Relaxed surfaces of SrPr3Te4 (Pm-3m)

Miller indices refer to the conventional cell with roughly a = 6.5 Å. A slab's termination, or an adsorbate's site, needn't be the most stable one. Unless it was free, the lattice is the bulk crystal's, which may come from another functional.

A (100) slab (6 Pr, 2 Sr and 8 Te atoms), relaxed in r2SCAN with the first 8 atoms held:
16
Lattice="6.4644 0 0 0 6.4644 0 0 0 25.2565" pbc="T T F"
Sr 0 0 11.012
Te 3.232 0 11.012
Te 0 3.232 11.012
Pr 3.232 3.232 11.012
Te 0 0 14.244
Pr 3.232 0 14.244
Pr 0 3.232 14.244
Te 3.232 3.232 14.244
Te 0 0 7.562
Te 3.232 3.232 7.602
Pr 3.232 0 7.982
Pr 0 3.232 7.982
Pr 3.232 3.232 17.232
Sr 0 0 17.458
Te 3.232 0 17.601
Te 0 3.232 17.601

A (310) slab (15 Pr, 5 Sr and 20 Te atoms), relaxed in r2SCAN with the first 16 atoms held:
40
Lattice="6.4644 0 0 0 20.4421 0 0 0 24.7589" pbc="T T F"
Te 0 1.022 10.846
Pr 3.232 1.022 10.846
Te 0 11.243 10.846
Pr 3.232 11.243 10.846
Sr 0 8.177 11.868
Te 3.232 8.177 11.868
Pr 0 18.398 11.868
Te 3.232 18.398 11.868
Te 0 5.111 12.891
Pr 3.232 5.111 12.891
Te 0 15.332 12.891
Pr 3.232 15.332 12.891
Sr 0 2.044 13.913
Te 3.232 2.044 13.913
Pr 0 12.265 13.913
Te 3.232 12.265 13.913
Te 3.232 10.122 7.7
Te 3.232 20.365 7.712
Sr 0 20.337 7.845
Pr 0 9.888 8.111
Te 0 6.927 8.645
Te 0 17.309 8.681
Pr 3.232 7.16 9.03
Pr 3.232 17.42 9.056
Te 3.232 4.018 9.694
Te 3.232 14.279 9.724
Sr 0 14.331 9.853
Pr 0 4.136 10.051
Pr 3.232 9.181 14.703
Pr 3.232 19.353 14.684
Te 0 19.436 15.006
Te 0 9.275 15.078
Pr 0 6.135 15.727
Sr 0 16.349 15.946
Te 3.232 6.385 16.075
Te 3.232 16.497 16.057
Pr 3.232 3.441 16.633
Pr 3.232 13.512 16.643
Te 0 3.24 17.104
Te 0 13.278 17.058
